Relaxed point defects in MgAs4 (P41212)

Each is one defect in a periodic cell, named by the atoms that it adds and removes. Nearby atoms may have rearranged, and its site needn't be the most stable one. Unless it was free, the lattice is the bulk crystal's, which may come from another functional.

One interstitial H atom (As64HMg16, charge +1), relaxed in r2SCAN:
81
Lattice="10.8683 0 0 0 10.8683 0 0 0 15.9" pbc="T T T"
Mg 1.079 1.045 0.011
Mg 6.489 1.035 0.01
Mg 6.459 6.516 0.002
As 9.798 3.009 0.74
As 4.462 3.071 0.769
As 4.441 8.506 0.761
As 9.927 8.499 0.757
H 10.862 5.767 1.146
As 7.962 2.117 2.026
As 2.579 2.19 2.018
As 5.548 4.87 1.992
As 2.56 7.574 1.99
As 8.017 7.617 1.98
As 0.107 10.312 1.997
As 5.511 10.299 2.007
As 10.751 4.689 2.237
As 9.104 0.344 3.249
As 3.645 0.365 3.245
As 3.682 5.796 3.224
As 8.929 5.85 3.37
Mg 6.99 3.736 4.031
Mg 1.626 9.225 3.985
Mg 7.067 9.212 3.996
Mg 1.822 3.806 4.082
As 10.482 1.776 4.725
As 5.045 7.191 4.745
As 5.054 1.722 4.757
As 10.469 7.193 4.761
As 3.305 2.804 6.045
As 8.672 2.837 5.972
As 0.543 5.309 5.972
As 5.946 5.324 5.999
As 3.233 8.272 5.964
As 8.672 8.276 5.998
As 5.989 10.73 5.988
As 0.535 10.772 5.966
As 2.331 0.943 7.232
As 7.778 0.962 7.216
As 2.333 6.4 7.21
As 7.766 6.391 7.219
Mg 4.367 4.374 8.004
Mg 9.787 4.36 7.967
Mg 4.358 9.792 7.964
Mg 9.787 9.82 7.971
As 6.389 2.348 8.722
As 0.953 2.362 8.715
As 0.938 7.786 8.709
As 6.394 7.787 8.724
As 10.743 0.57 9.949
As 2.819 8.696 9.927
As 5.317 0.545 9.951
As 8.268 3.249 9.953
As 2.823 3.264 9.96
As 5.34 5.984 9.96
As 10.744 5.983 9.953
As 8.271 8.695 9.953
As 1.753 5.074 11.191
As 7.209 5.059 11.195
As 1.752 10.509 11.16
As 7.197 10.504 11.184
Mg 3.781 1.644 11.929
Mg 9.21 1.649 11.943
Mg 3.823 7.095 11.891
Mg 9.229 7.09 11.944
As 0.361 3.685 12.699
As 5.807 3.676 12.688
As 0.365 9.13 12.665
As 5.812 9.116 12.686
As 2.246 8.109 13.818
As 4.9 0.126 13.92
As 10.31 0.109 13.931
As 2.16 2.586 13.92
As 7.605 2.606 13.936
As 4.871 5.547 13.914
As 7.605 8.023 13.923
As 10.335 5.55 13.971
As 3.09 4.451 15.144
As 3.096 9.932 15.148
As 8.489 4.498 15.168
As 8.518 9.889 15.165
Mg 1.311 6.57 15.697

One interstitial H atom (As64HMg16, atomic moments summing to 0.5 μB), loosely relaxed in r2SCAN:
81
Lattice="10.8683 0 0 0 10.8683 0 0 0 15.9" pbc="T T T"
Mg 1.061 6.514 0.007
As 4.492 3.081 0.738
As 9.915 3.081 0.739
As 4.472 8.516 0.738
As 9.882 8.533 0.738
As 7.963 7.742 1.944
As 2.617 2.178 1.984
As 8.043 2.17 1.98
As 0.175 4.841 1.982
As 5.57 4.878 1.981
As 2.605 7.613 1.99
As 0.12 10.311 1.978
As 5.564 10.298 1.985
As 3.675 0.36 3.204
As 9.128 0.377 3.222
As 3.695 5.808 3.219
As 9.188 5.761 3.247
Mg 6.956 3.649 3.987
Mg 1.678 3.774 3.986
Mg 1.672 9.237 3.974
Mg 7.107 9.243 4.001
H 9.09 4.557 4.357
As 5.042 1.717 4.745
As 10.503 1.774 4.725
As 5.08 7.2 4.727
As 10.534 7.196 4.736
As 8.677 2.857 5.939
As 6.003 5.315 5.948
As 3.264 2.826 5.978
As 0.584 5.321 5.967
As 3.273 8.273 5.966
As 8.714 8.255 5.963
As 6.003 10.738 5.988
As 0.547 10.764 5.961
As 7.792 0.948 7.219
As 2.344 0.957 7.209
As 2.382 6.395 7.211
As 7.796 6.384 7.194
Mg 9.805 4.372 7.937
Mg 4.385 4.367 7.952
Mg 4.368 9.797 7.96
Mg 9.802 9.803 7.953
As 0.959 2.357 8.7
As 6.4 2.35 8.698
As 0.972 7.788 8.691
As 6.403 7.783 8.691
As 5.318 0.56 9.936
As 10.757 0.557 9.935
As 2.838 3.259 9.932
As 8.277 3.26 9.927
As 5.327 5.992 9.935
As 10.763 5.992 9.929
As 2.842 8.689 9.936
As 8.271 8.695 9.932
As 1.763 5.067 11.167
As 7.2 5.066 11.164
As 1.764 10.499 11.166
As 7.19 10.502 11.166
Mg 3.785 1.656 11.926
Mg 9.225 1.664 11.919
Mg 3.785 7.088 11.928
Mg 9.225 7.09 11.919
As 0.379 3.689 12.685
As 5.812 3.69 12.682
As 0.376 9.123 12.677
As 5.807 9.116 12.676
As 4.881 0.121 13.911
As 10.33 0.139 13.893
As 2.182 2.61 13.917
As 7.615 2.612 13.915
As 4.884 5.56 13.918
As 10.318 5.561 13.917
As 2.173 8.042 13.92
As 7.62 8.049 13.9
As 3.081 9.922 15.149
As 8.523 9.94 15.119
As 3.088 4.484 15.157
As 8.52 4.491 15.156
Mg 1.077 1.064 15.895
Mg 6.511 1.057 15.893
Mg 6.506 6.536 15.894
